Relaxed point defects in AgInS2 (I-42d)

Each is one defect in a periodic cell, named by the atoms that it adds and removes. Nearby atoms may have rearranged, and its site needn't be the most stable one. Unless it was free, the lattice is the bulk crystal's, which may come from another functional.

One S vacancy (Ag12In12S23, charge +2), loosely relaxed in r2SCAN:
47
Lattice="2.9484 -8.8452 -5.6638 2.9484 8.8452 -5.6638 8.8452 -2.9484 5.6638" pbc="T T T"
Ag 5.814 -3.266 -8.475
In 9.265 -0.615 -8.014
Ag 5.453 3.25 -8.048
S 7.242 -1.568 -7.12
S 4.421 1.275 -7.079
S 4.197 -4.455 -6.952
In 6.309 -5.289 -6.167
Ag 3.006 2.964 -5.776
Ag 8.886 -2.923 -5.68
In 5.862 5.901 -5.685
In 5.937 -0.027 -5.632
S 10.457 -1.498 -4.27
S 7.44 1.405 -4.315
S 4.534 4.37 -4.268
S 13.22 -4.557 -4.191
S 7.354 -4.418 -4.177
S 4.494 -1.42 -4.197
In 6.048 2.888 -2.954
In 11.781 -3.043 -2.854
Ag 8.834 -6.024 -2.804
In 5.869 -2.928 -2.825
Ag 8.909 -0.083 -2.808
Ag 2.906 0.069 -2.847
S 10.207 -4.353 -1.471
S 10.339 1.546 -1.464
S 4.433 1.627 -1.507
S 10.294 -10.18 -1.43
S 7.366 -7.515 -1.355
S 4.427 -4.363 -1.408
S 1.484 -1.471 -1.407
S 7.332 -1.503 -1.427
S 7.382 4.337 -1.437
Ag 11.327 5.57 -0.352
Ag 5.915 0.114 -0.083
Ag 5.954 -5.845 0.002
In 8.82 -2.894 -0.024
In 8.848 2.896 -0.025
In 8.951 -8.784 0.121
Ag 11.709 -5.631 0.061
S 4.39 -1.433 1.302
S 10.285 -1.43 1.348
S 7.416 -4.35 1.416
S 7.427 1.464 1.401
S 10.311 -7.251 1.451
In 8.82 -5.809 2.83
In 8.855 -0.028 2.764
Ag 5.856 -2.885 2.854

One S vacancy (Ag12In12S23, charge -2), relaxed in r2SCAN:
47
Lattice="2.9484 -8.8452 -5.6638 2.9484 8.8452 -5.6638 8.8452 -2.9484 5.6638" pbc="T T T"
In 8.157 -0.007 -9.135
Ag 5.911 -2.915 -8.497
Ag 5.626 3.158 -8.386
S 4.539 -4.517 -7.093
S 7.387 -1.423 -7.051
S 4.45 1.358 -7.098
Ag 3.076 -2.976 -5.767
Ag 8.958 -2.869 -5.73
In 5.947 -0.06 -5.656
Ag 2.963 2.932 -5.673
Ag 3.235 -8.794 -5.378
In 5.672 -6.032 -5.15
S 13.176 -4.426 -4.299
S 7.485 -4.283 -4.256
S 7.306 1.521 -4.29
S 4.517 4.421 -4.288
S 4.489 -1.467 -4.207
S 10.436 -1.404 -4.237
In 11.782 -2.968 -2.873
In 6.005 -2.943 -2.876
Ag 8.705 -5.929 -2.757
Ag 8.804 0.018 -2.846
In 5.852 2.921 -2.8
Ag 3.055 0.076 -2.722
S 7.219 -7.657 -1.679
S 4.481 -4.411 -1.508
S 7.428 4.33 -1.465
S 10.328 -4.359 -1.415
S 1.51 -1.564 -1.43
S 7.362 -1.499 -1.355
S 10.333 1.549 -1.43
S 10.488 -10.288 -1.279
S 4.4 1.661 -1.3
In 8.762 -8.823 -0.181
Ag 6.05 -6.027 -0.156
In 3.046 -2.986 -0.035
In 8.861 -2.939 0
Ag 5.75 -0.014 0.042
In 8.798 2.899 0.019
S 10.206 -7.33 1.269
S 7.414 -4.43 1.379
S 10.274 -1.496 1.435
S 4.309 -1.537 1.477
S 7.423 1.425 1.462
In 8.858 -5.88 2.8
Ag 5.997 -2.852 2.884
In 8.916 0.033 2.889

One S vacancy (Ag12In12S23, charge +1, atomic moments summing to 0.7 μB), relaxed in r2SCAN:
47
Lattice="2.9484 -8.8452 -5.6638 2.9484 8.8452 -5.6638 8.8452 -2.9484 5.6638" pbc="T T T"
Ag 5.764 -3.247 -8.495
Ag 5.43 3.269 -8.058
In 9.441 -0.879 -7.855
S 7.184 -1.577 -7.117
S 4.404 1.289 -7.07
S 4.166 -4.482 -6.917
In 6.466 -5.076 -6.308
Ag 3.01 2.984 -5.756
Ag 8.827 -2.972 -5.651
Ag 2.921 -2.679 -5.592
In 5.925 -0.048 -5.644
S 10.451 -1.511 -4.285
S 7.436 1.408 -4.343
S 4.542 4.382 -4.266
S 13.195 -4.543 -4.197
S 7.346 -4.446 -4.113
S 4.488 -1.39 -4.141
In 6.04 2.86 -2.956
Ag 8.835 -6.039 -2.79
In 11.764 -3.03 -2.839
In 5.885 -2.923 -2.813
Ag 8.902 -0.085 -2.839
Ag 2.898 0.108 -2.804
S 10.333 1.54 -1.468
S 4.443 1.642 -1.487
S 10.284 -10.201 -1.426
S 7.359 -7.533 -1.385
S 4.434 -4.388 -1.431
S 10.225 -4.356 -1.441
S 1.467 -1.484 -1.417
S 7.35 -1.491 -1.418
S 7.388 4.325 -1.446
Ag 11.343 5.571 -0.343
Ag 5.917 0.141 -0.087
Ag 5.979 -5.86 -0.039
In 2.93 -2.957 -0.045
In 8.821 -2.893 -0.019
In 8.838 2.889 -0.028
In 8.929 -8.761 0.098
S 4.373 -1.4 1.209
S 10.292 -7.235 1.439
S 7.396 -4.339 1.417
S 10.277 -1.425 1.358
S 7.438 1.462 1.411
In 8.799 -5.805 2.826
Ag 5.799 -2.852 2.799
In 8.857 -0.025 2.796

One S vacancy (Ag12In12S23, charge -1, atomic moments summing to 0.7 μB), loosely relaxed in r2SCAN:
47
Lattice="2.9484 -8.8452 -5.6638 2.9484 8.8452 -5.6638 8.8452 -2.9484 5.6638" pbc="T T T"
Ag 5.903 -2.952 -8.428
Ag 5.52 3.231 -8.306
S 4.507 -4.575 -7.06
S 7.398 -1.378 -7.105
S 4.422 1.363 -7.085
Ag 3.045 -2.964 -5.768
Ag 8.854 -2.924 -5.724
In 5.949 -0.039 -5.673
Ag 2.963 2.944 -5.657
In 5.726 -6.162 -5.394
Ag 3.343 -8.688 -5.323
S 7.317 -4.403 -4.32
S 13.267 -4.391 -4.281
S 4.488 -1.471 -4.253
S 10.387 -1.454 -4.261
S 7.318 1.509 -4.285
S 4.516 4.42 -4.252
In 5.434 -8.724 -3.343
In 5.943 -2.966 -2.893
In 11.796 -2.963 -2.887
Ag 8.723 -5.9 -2.805
Ag 3.001 0.031 -2.777
Ag 8.815 0.017 -2.835
In 5.896 2.934 -2.802
S 7.241 -7.599 -1.651
S 4.445 -4.411 -1.487
S 10.324 -4.37 -1.458
S 1.496 -1.537 -1.381
S 7.359 -1.543 -1.413
S 4.452 1.554 -1.372
S 10.342 1.551 -1.429
S 7.425 4.342 -1.421
S 10.478 -10.29 -1.251
In 8.744 -8.848 -0.145
Ag 6.024 -5.997 -0.114
In 3.025 -2.979 -0.006
In 8.86 -2.954 -0.032
In 8.87 2.94 0.028
Ag 5.849 -0.027 0.072
S 10.168 -7.31 1.278
S 7.409 -4.406 1.385
S 10.257 -1.5 1.415
S 4.33 -1.514 1.469
S 7.464 1.464 1.454
In 8.84 -5.846 2.819
Ag 5.987 -2.858 2.908
In 8.882 -0.004 2.871

One In vacancy (Ag12In11S24, charge -3), relaxed in r2SCAN:
47
Lattice="2.9484 -8.8452 -5.6638 2.9484 8.8452 -5.6638 8.8452 -2.9484 5.6638" pbc="T T T"
Ag 5.887 0.006 -11.256
Ag 6.045 -2.861 -8.377
In 8.758 -0.099 -8.441
Ag 5.783 2.873 -8.382
S 4.412 -4.47 -7.08
S 7.264 -1.219 -6.985
S 4.518 1.275 -6.974
Ag 8.692 -2.85 -5.812
Ag 3.059 2.859 -5.779
In 5.917 -5.883 -5.674
In 11.733 0.002 -5.657
In 5.907 5.838 -5.668
Ag 3.027 -2.838 -5.523
Ag 8.785 2.835 -5.529
S 4.642 -1.383 -4.359
S 7.18 1.373 -4.356
S 10.36 -1.508 -4.272
S 4.515 -7.341 -4.245
S 7.297 -4.411 -4.243
S 13.182 -4.435 -4.204
S 4.483 4.42 -4.228
In 5.787 -2.879 -2.913
Ag 3.049 -0.15 -2.925
Ag 8.767 0.093 -2.941
In 5.998 2.862 -2.935
Ag 8.846 -5.877 -2.832
In 11.872 -2.817 -2.756
In 11.802 2.925 -2.823
Ag 8.807 5.879 -2.833
S 7.374 -7.447 -1.46
S 4.403 1.57 -1.46
S 10.307 -10.242 -1.416
S 4.452 -4.385 -1.414
S 10.34 -4.348 -1.438
S 1.469 -1.553 -1.398
S 7.392 -1.577 -1.44
S 10.318 1.537 -1.397
S 7.33 4.354 -1.389
Ag 5.903 0.012 -0.08
In 8.866 -2.958 -0.024
In 8.853 2.989 -0.001
S 10.248 -7.372 1.39
S 7.454 -4.437 1.413
S 4.354 -1.464 1.372
S 10.261 -1.486 1.426
S 7.451 1.462 1.399
In 8.869 -0.003 2.833

One interstitial S atom (Ag12In12S25, charge -2), loosely relaxed in r2SCAN:
49
Lattice="2.9484 -8.8452 -5.6638 2.9484 8.8452 -5.6638 8.8452 -2.9484 5.6638" pbc="T T T"
Ag 5.889 -2.96 -8.491
S 4.405 -4.595 -7.18
S 4.501 1.38 -7.247
S 7.399 -1.434 -7.082
Ag 3.249 3.227 -6.08
In 5.834 -5.888 -5.654
Ag 8.981 -2.993 -5.702
In 5.886 -0.001 -5.725
Ag 8.667 2.846 -5.706
Ag 2.944 8.763 -5.61
In 6.06 5.795 -5.485
S 4.414 -1.491 -4.406
S 13.141 -4.537 -4.272
S 7.221 -4.314 -4.322
S 10.387 -1.396 -4.254
S 4.44 -7.32 -4.189
S 7.244 1.416 -4.227
S 4.556 4.346 -4.161
S 10.164 -7.237 -3.929
Ag 2.76 -5.652 -2.965
In 5.885 -8.847 -2.865
In 11.776 -2.978 -2.933
In 5.823 -2.861 -2.881
Ag 9.069 0.253 -2.75
Ag 8.648 -5.641 -2.712
In 5.949 2.912 -2.721
Ag 8.992 5.742 -2.655
Ag 3.319 -0.161 -2.577
S 10.602 2.038 -1.768
S 7.273 -1.347 -1.603
S 4.392 -4.344 -1.507
S 7.297 -7.42 -1.424
S 10.233 -4.134 -1.413
S 10.299 -10.214 -1.272
S 7.487 4.173 -1.283
S 4.497 1.558 -1.246
S 1.691 -1.587 -1.1
Ag 11.765 -5.889 -0.287
In 8.844 -8.701 0.031
In 8.802 -2.582 -0.026
In 8.928 2.491 0.079
Ag 6.009 -0.02 0.199
S 9.751 -0.076 0.383
S 7.143 -4.271 1.024
S 10.176 -7.059 1.323
S 4.464 -1.53 1.598
S 9.817 -2.647 2.242
In 8.941 -5.129 2.589
In 8.83 -0.177 2.705

One interstitial S atom (Ag12In12S25, charge -1, atomic moments summing to 0.7 μB), relaxed in r2SCAN:
49
Lattice="2.9484 -8.8452 -5.6638 2.9484 8.8452 -5.6638 8.8452 -2.9484 5.6638" pbc="T T T"
Ag 5.843 -2.853 -8.511
S 4.429 -4.515 -7.186
S 4.54 1.386 -7.213
S 7.402 -1.391 -7.107
Ag 3.355 3.142 -5.904
In 5.859 -5.884 -5.713
In 5.912 -0.003 -5.695
Ag 8.735 2.908 -5.651
Ag 8.876 -2.921 -5.649
In 11.709 0.103 -5.643
In 5.997 5.852 -5.574
S 4.465 -1.543 -4.396
S 4.451 -7.332 -4.283
S 7.256 -4.386 -4.31
S 13.166 -4.359 -4.285
S 10.331 -1.386 -4.203
S 7.264 1.444 -4.213
S 4.534 4.464 -4.15
Ag 2.874 -5.741 -2.963
In 5.88 -8.803 -2.885
In 5.843 -2.949 -2.878
In 11.754 -2.908 -2.856
Ag 8.747 -5.747 -2.765
In 5.93 2.961 -2.778
Ag 3.366 -0.148 -2.68
Ag 8.856 0.094 -2.676
S 10.393 1.813 -1.553
S 4.392 -4.374 -1.457
S 7.263 -1.541 -1.49
S 10.249 -10.094 -1.364
S 7.293 -7.378 -1.437
S 10.285 -4.241 -1.393
S 7.399 4.393 -1.4
S 1.571 -1.588 -1.255
S 4.524 1.572 -1.306
Ag 11.741 -5.955 -0.176
In 8.831 2.919 0.017
In 8.877 -2.77 0.058
Ag 6.044 -0.003 0.114
S 9.883 -0.446 0.33
S 7.294 -4.37 1.242
S 10.167 -7.21 1.38
S 4.408 -1.452 1.469
S 7.355 1.634 1.54
S 9.884 -2.385 2.402
In 8.862 -5.554 2.743
In 8.888 -0.056 2.679
Ag 6.019 -2.935 2.903
Ag 8.799 -2.901 5.574

One interstitial Ag atom (Ag13In12S24, charge +1), relaxed in r2SCAN:
49
Lattice="2.9484 -8.8452 -5.6638 2.9484 8.8452 -5.6638 8.8452 -2.9484 5.6638" pbc="T T T"
Ag 5.854 0.048 -11.238
Ag 5.732 -2.856 -8.455
In 8.813 0.039 -8.459
S 4.619 1.159 -7.346
S 4.395 -4.493 -7.079
S 7.395 -1.484 -7.107
Ag 4.346 3.003 -5.928
In 5.87 -5.88 -5.65
In 5.931 -0.128 -5.659
Ag 8.792 -2.96 -5.594
In 11.727 0.018 -5.615
Ag 8.776 2.935 -5.568
S 13.11 -4.398 -4.275
S 4.455 -1.524 -4.265
S 4.473 -7.33 -4.22
S 7.275 -4.434 -4.208
S 10.303 -1.453 -4.214
S 7.221 1.441 -4.238
S 4.506 4.588 -4.185
In 11.638 -3.002 -2.854
Ag 8.765 -5.917 -2.756
Ag 3.006 -5.743 -2.816
In 5.869 -2.958 -2.818
Ag 3.06 -0.054 -2.776
Ag 8.74 -0.067 -2.782
In 5.876 2.975 -2.822
Ag 8.821 5.937 -2.779
S 10.099 1.781 -1.63
S 10.255 -4.373 -1.362
S 7.285 -1.532 -1.363
S 1.461 -1.449 -1.361
S 4.394 1.59 -1.424
S 7.284 4.432 -1.421
S 10.262 -10.232 -1.343
S 7.303 -7.415 -1.34
S 4.417 -4.299 -1.326
Ag 10.434 0.006 -0.139
Ag 11.754 -5.946 0.004
In 8.725 -2.993 0.012
In 3 -2.793 0.04
Ag 5.862 0.103 0.016
In 8.709 3.034 0.014
S 10.216 -7.362 1.452
S 7.364 -4.419 1.465
S 4.394 -1.376 1.474
S 7.397 1.509 1.458
S 10.14 -1.605 1.555
In 8.916 -5.785 2.82
In 8.758 0.015 2.901

One interstitial In atom (Ag12In13S24, charge +3), loosely relaxed in r2SCAN:
49
Lattice="2.9484 -8.8452 -5.6638 2.9484 8.8452 -5.6638 8.8452 -2.9484 5.6638" pbc="T T T"
Ag 5.853 -3.004 -8.46
In 8.818 -0.02 -8.509
Ag 5.843 2.987 -8.422
S 4.258 -4.426 -7.128
S 7.358 -1.464 -7.136
S 4.439 1.384 -7.068
In 5.927 -0.04 -5.726
Ag 3.008 2.904 -5.662
In 5.518 -5.868 -5.647
Ag 2.914 -2.845 -5.595
Ag 8.818 -2.805 -5.63
In 11.786 0.005 -5.643
In 8.846 -5.865 -5.406
S 7.141 -4.445 -4.288
S 7.363 1.412 -4.313
S 4.445 4.468 -4.281
S 4.373 -7.407 -4.183
S 13.293 -4.385 -4.216
S 4.535 -1.462 -4.237
S 10.406 -1.501 -4.248
In 5.903 2.925 -3.121
Ag 2.916 -0.051 -2.957
Ag 8.913 0.02 -2.878
In 11.823 -2.939 -2.832
In 5.842 -2.809 -2.663
Ag 8.787 -5.858 -2.557
S 1.488 -1.492 -1.45
S 10.468 1.47 -1.52
S 10.232 -10.328 -1.4
S 7.335 -7.485 -1.411
S 4.434 -4.357 -1.406
S 10.332 -4.314 -1.409
S 7.474 -1.489 -1.425
S 7.372 4.194 -1.372
S 4.427 1.706 -1.333
In 2.916 -2.935 -0.058
In 9.238 2.925 -0.057
Ag 5.916 -5.889 -0.017
In 8.855 -2.95 0.039
Ag 5.948 -0.175 0.062
S 7.585 1.536 1.338
S 10.301 -7.388 1.373
S 7.433 -4.439 1.411
S 4.313 -1.491 1.403
S 10.26 -1.427 1.426
Ag 5.917 -2.903 2.689
In 8.937 -5.881 2.759
In 8.805 -0.148 2.927
Ag 8.856 -2.947 5.623

One interstitial In atom (Ag12In13S24, charge +1), loosely relaxed in r2SCAN:
49
Lattice="2.9484 -8.8452 -5.6638 2.9484 8.8452 -5.6638 8.8452 -2.9484 5.6638" pbc="T T T"
Ag 5.382 -2.596 -8.053
S 4.536 1.359 -7.186
S 7.388 -1.444 -7.132
S 4.244 -4.447 -6.786
Ag 8.896 -2.887 -5.662
In 6.037 0.028 -5.668
Ag 8.673 2.887 -5.711
In 5.9 -5.861 -5.607
Ag 2.895 1.574 -5.477
S 4.907 4.029 -4.768
In 2.405 4.233 -4.394
S 7.373 -4.381 -4.293
S 13.149 -4.324 -4.324
S 4.55 -1.409 -4.294
S 4.479 -7.351 -4.233
S 10.363 -1.41 -4.241
S 7.438 1.351 -4.138
In 5.898 -8.843 -2.874
Ag 2.994 -5.766 -2.889
In 5.972 -2.894 -2.918
In 11.733 -2.914 -2.867
In 5.992 2.917 -2.857
Ag 8.756 -5.909 -2.804
Ag 3.049 -0.023 -2.839
Ag 9.026 -0.011 -2.617
S 4.52 -4.281 -1.517
S 4.381 1.645 -1.468
S 7.345 4.46 -1.501
S 10.285 -10.155 -1.418
S 7.305 -7.428 -1.413
S 10.252 -4.317 -1.449
S 1.478 -1.485 -1.396
S 7.347 -1.484 -1.415
S 10.368 1.658 -1.309
In 3.067 -2.855 -0.11
Ag 5.835 0.076 -0.065
Ag 11.787 -11.685 -0.044
In 8.814 -8.779 0.004
In 8.635 -3.056 -0.04
In 8.711 3.053 -0.041
Ag 11.64 -5.689 0.139
S 10.201 -7.319 1.448
S 7.286 -4.525 1.401
S 4.387 -1.437 1.395
S 7.344 1.55 1.378
S 9.926 -1.766 1.661
In 8.836 -5.813 2.836
Ag 5.974 -2.871 2.805
In 8.785 0.169 2.86

One interstitial In atom (Ag12In13S24, charge +2, atomic moments summing to 0.7 μB), loosely relaxed in r2SCAN:
49
Lattice="2.9484 -8.8452 -5.6638 2.9484 8.8452 -5.6638 8.8452 -2.9484 5.6638" pbc="T T T"
Ag 5.446 -2.593 -8.205
S 4.594 1.322 -7.205
S 7.395 -1.465 -7.148
S 4.356 -4.485 -6.996
Ag 2.984 -8.742 -5.701
In 6.049 -0.028 -5.651
Ag 8.736 2.923 -5.662
In 5.925 -5.887 -5.616
Ag 8.881 -2.888 -5.649
In 11.708 0.058 -5.618
Ag 3.013 1.64 -5.463
S 4.825 4.07 -4.722
In 2.38 4.273 -4.508
S 13.134 -4.319 -4.377
S 7.352 -4.382 -4.287
S 4.534 -1.45 -4.296
S 4.47 -7.323 -4.235
S 10.344 -1.434 -4.196
S 7.429 1.372 -4.155
In 5.886 -8.818 -2.865
Ag 3.001 -5.747 -2.858
In 5.961 -2.908 -2.88
Ag 3.011 -0.035 -2.885
Ag 8.751 -5.851 -2.753
In 11.748 -2.924 -2.842
In 5.952 2.876 -2.846
Ag 8.956 -0.02 -2.631
S 4.511 -4.294 -1.461
S 4.374 1.584 -1.468
S 7.288 4.472 -1.536
S 10.224 -10.213 -1.357
S 7.306 -7.418 -1.402
S 10.303 -4.326 -1.396
S 1.478 -1.481 -1.406
S 7.339 -1.498 -1.377
S 10.31 1.65 -1.282
In 3.07 -2.828 -0.104
In 8.632 3.101 -0.057
In 8.705 -3.016 -0.018
Ag 5.842 0.074 -0.033
Ag 11.739 -5.835 0.063
S 10.218 -7.341 1.436
S 7.363 -4.487 1.432
S 4.376 -1.426 1.416
S 7.328 1.579 1.401
S 9.987 -1.567 1.621
In 8.869 -5.841 2.848
Ag 5.949 -2.892 2.779
In 8.616 0.135 2.932

S in place of one Ag atom (Ag11In12S25, charge +1), loosely relaxed in r2SCAN:
48
Lattice="2.9484 -8.8452 -5.6638 2.9484 8.8452 -5.6638 8.8452 -2.9484 5.6638" pbc="T T T"
Ag 5.837 -2.905 -8.677
In 8.791 -0.139 -8.512
Ag 5.731 2.996 -8.414
S 4.43 -4.387 -7.124
S 7.278 -1.447 -7.13
S 4.369 1.343 -7.1
In 5.97 -5.773 -5.807
Ag 8.808 -2.949 -5.742
In 5.868 -0.006 -5.666
In 5.988 5.729 -5.64
In 11.593 0.054 -5.502
S 4.356 -7.25 -4.435
S 7.329 -4.442 -4.254
S 13.136 -4.396 -4.339
S 4.505 -1.516 -4.256
S 7.314 1.442 -4.27
S 10.281 -1.532 -4.202
S 4.49 4.363 -4.242
Ag 8.85 -5.912 -2.822
In 11.752 -3.05 -2.849
In 5.905 -2.981 -2.837
Ag 2.987 -0.036 -2.835
Ag 8.787 -0.004 -2.766
In 5.925 2.914 -2.845
In 11.79 2.956 -2.708
S 7.304 -7.487 -1.488
S 4.491 -4.494 -1.448
S 10.27 -4.391 -1.379
S 1.662 -1.67 -1.401
S 7.337 -1.584 -1.382
S 4.431 1.526 -1.423
S 10.285 1.517 -1.379
S 7.368 4.349 -1.437
S 10.457 -10.064 -1.236
S 0.38 0.659 -0.394
Ag 11.774 -5.902 0.028
In 8.819 -2.972 0.033
Ag 5.842 -0.058 0.001
Ag 11.788 -0.037 -0.009
In 8.792 2.934 0.021
Ag 5.992 -5.904 0.084
S 10.177 -7.339 1.419
S 10.269 -1.517 1.434
S 7.376 1.421 1.404
S 7.438 -4.397 1.535
S 4.386 -1.552 1.465
In 8.956 0.093 2.735
Ag 6.012 -2.859 3.022

S in place of one In atom (Ag12In11S25, charge +1), loosely relaxed in r2SCAN:
48
Lattice="2.9484 -8.8452 -5.6638 2.9484 8.8452 -5.6638 8.8452 -2.9484 5.6638" pbc="T T T"
Ag 5.952 -2.941 -8.436
In 8.831 0.008 -8.447
Ag 5.863 2.928 -8.419
S 4.434 -4.508 -7.071
S 7.357 -1.431 -6.954
S 4.458 1.388 -6.98
In 5.884 -5.943 -5.659
Ag 2.949 -2.96 -5.654
S 5.886 -0.033 -5.697
Ag 8.772 2.953 -5.675
Ag 2.966 8.825 -5.658
Ag 8.943 -2.966 -5.645
S 4.573 -1.404 -4.404
S 7.221 1.423 -4.351
S 7.313 -4.44 -4.281
S 4.479 4.444 -4.269
S 4.468 -7.385 -4.206
S 13.228 -4.443 -4.228
S 10.426 -1.466 -4.204
In 5.953 -2.938 -2.871
Ag 2.996 -0.025 -2.927
Ag 8.804 0.064 -2.9
Ag 8.827 -5.9 -2.814
In 11.816 -2.98 -2.809
In 5.847 2.94 -2.846
Ag 8.865 5.891 -2.811
S 4.417 -4.288 -1.461
S 1.495 -1.508 -1.47
S 10.332 -10.264 -1.405
S 7.367 -7.443 -1.374
S 10.31 -4.351 -1.403
S 7.352 -1.492 -1.439
S 4.414 1.501 -1.431
S 10.307 1.541 -1.45
S 7.378 4.311 -1.447
In 8.875 -8.851 0.01
In 2.94 -2.906 -0.016
In 8.807 -2.934 -0.023
Ag 11.766 0.004 -0.009
In 8.851 2.932 0.013
Ag 5.867 -0.015 0.065
S 10.28 -7.378 1.446
S 7.406 -4.435 1.383
S 10.229 -1.478 1.397
S 7.431 1.474 1.428
S 4.324 -1.484 1.47
In 8.838 -5.878 2.812
In 8.84 -0.005 2.836

S in place of one In atom (Ag12In11S25, charge +2, atomic moments summing to 0.7 μB), loosely relaxed in r2SCAN:
48
Lattice="2.9484 -8.8452 -5.6638 2.9484 8.8452 -5.6638 8.8452 -2.9484 5.6638" pbc="T T T"
Ag 5.945 2.913 -8.454
Ag 5.969 -2.78 -8.395
S 4.451 -4.462 -7.093
S 7.455 -1.381 -6.996
S 4.611 1.403 -6.868
Ag 8.924 -2.974 -5.661
In 11.845 -0.068 -5.674
S 5.846 0.21 -5.71
In 5.887 -5.882 -5.642
Ag 3.04 -3.059 -5.513
S 7.069 1.438 -4.572
S 13.242 -4.445 -4.286
S 4.415 4.491 -4.252
S 4.494 -7.399 -4.234
S 7.3 -4.4 -4.244
S 10.451 -1.497 -4.177
S 4.306 -1.513 -4.087
Ag 8.697 0.032 -3.002
In 5.944 -8.862 -2.837
Ag 8.845 -5.848 -2.803
In 11.799 -3.074 -2.819
In 5.868 -2.95 -2.817
Ag 2.83 -0.029 -2.8
In 5.732 2.991 -2.81
S 7.372 -1.512 -1.46
S 10.236 1.501 -1.544
S 7.365 4.318 -1.503
S 10.365 -10.279 -1.446
S 7.436 -7.482 -1.409
S 4.428 -4.386 -1.37
S 1.444 -1.584 -1.405
S 4.385 1.505 -1.407
S 10.382 -4.399 -1.331
Ag 6 -5.905 -0.095
In 2.978 -2.941 0.012
In 8.838 -2.928 -0.043
Ag 0.025 -0.007 -0.024
Ag 5.925 0.002 0.011
Ag 11.69 0.111 0.031
In 8.832 2.916 -0.036
S 7.452 -4.433 1.38
S 4.393 -1.481 1.405
S 10.25 -1.461 1.392
S 7.423 1.506 1.423
S 10.284 -7.458 1.459
In 8.843 -5.922 2.782
Ag 5.93 -2.958 2.816
In 8.852 0.038 2.821

Ag in place of one S atom (Ag13In12S23, charge +1), relaxed in r2SCAN:
48
Lattice="2.9484 -8.8452 -5.6638 2.9484 8.8452 -5.6638 8.8452 -2.9484 5.6638" pbc="T T T"
Ag 5.959 -2.988 -8.387
Ag 5.545 3.29 -8.179
S 7.426 -1.35 -7.124
S 4.488 1.328 -7.144
S 4.488 -4.549 -7.029
Ag 3.029 -2.907 -5.749
Ag 8.855 -2.937 -5.727
In 11.751 0.022 -5.679
Ag 3.038 2.927 -5.731
In 5.899 -6.004 -5.556
In 5.962 -0.022 -5.64
Ag 8.879 2.938 -5.634
In 5.927 5.91 -5.61
Ag 3.894 -7.36 -4.258
S 7.311 -4.401 -4.288
S 4.51 -1.468 -4.256
S 10.387 -1.475 -4.267
S 13.215 -4.521 -4.185
S 7.314 1.493 -4.231
S 4.498 4.413 -4.243
In 5.875 -8.726 -2.938
Ag 8.828 -5.882 -2.883
In 11.771 -2.977 -2.873
In 5.921 -2.94 -2.845
Ag 3.004 0.043 -2.846
Ag 8.847 0.006 -2.818
In 5.899 2.952 -2.8
S 10.393 -10.178 -1.375
S 7.372 -7.406 -1.447
S 10.324 -4.367 -1.441
S 4.454 -4.341 -1.392
S 1.538 -1.538 -1.436
S 7.389 -1.546 -1.421
S 4.448 1.522 -1.375
S 10.373 1.529 -1.441
S 7.418 4.35 -1.413
Ag 11.438 5.549 -0.326
In 8.875 -2.941 -0.019
Ag 5.926 -0.023 0.023
In 8.857 2.888 -0.02
S 10.266 -7.312 1.331
S 7.452 -4.386 1.419
S 10.312 -1.47 1.374
S 7.466 1.454 1.432
S 4.377 -1.463 1.463
In 8.858 -5.872 2.808
In 8.941 0.014 2.798
Ag 5.964 -2.909 2.884

Ag in place of one S atom (Ag13In12S23, charge -1), loosely relaxed in r2SCAN:
48
Lattice="2.9484 -8.8452 -5.6638 2.9484 8.8452 -5.6638 8.8452 -2.9484 5.6638" pbc="T T T"
Ag 6.18 -2.745 -8.615
In 8.455 -0.087 -8.506
Ag 5.59 3.195 -8.165
S 4.455 -4.172 -7.401
S 4.496 1.275 -7.035
S 7.46 -1.661 -6.747
In 5.51 -5.755 -5.659
Ag 3.062 -2.946 -5.713
Ag 3.014 2.904 -5.697
In 5.971 -0.136 -5.574
Ag 9.089 -3.164 -5.483
Ag 3.943 -7.385 -4.306
S 7.293 -4.459 -4.254
S 13.217 -4.433 -4.305
S 4.55 4.417 -4.316
S 10.464 -1.456 -4.175
S 7.315 1.484 -4.245
S 4.446 -1.472 -4.143
In 5.958 -2.982 -2.857
Ag 8.769 -5.934 -2.792
In 11.829 -3.006 -2.824
Ag 8.822 0 -2.809
Ag 3.046 0.189 -2.761
In 5.899 2.95 -2.809
S 7.345 -7.581 -1.486
S 1.6 -1.56 -1.475
S 7.492 4.348 -1.488
S 10.408 -10.128 -1.432
S 4.497 -4.389 -1.389
S 10.307 -4.364 -1.423
S 7.335 -1.513 -1.379
S 10.391 1.53 -1.441
S 4.393 1.733 -1.334
Ag 11.526 5.605 -0.442
In 8.823 -8.823 -0.018
Ag 6.018 -6.01 -0.047
In 3.077 -2.928 0.037
In 8.862 -2.912 -0.019
Ag 5.714 -0.006 -0.028
In 8.853 2.896 -0.03
S 7.379 1.473 1.332
S 10.302 -7.347 1.365
S 7.475 -4.43 1.392
S 10.255 -1.443 1.411
S 4.357 -1.486 1.519
In 8.9 -5.884 2.803
Ag 6.029 -2.875 2.827
In 8.898 0.153 2.773
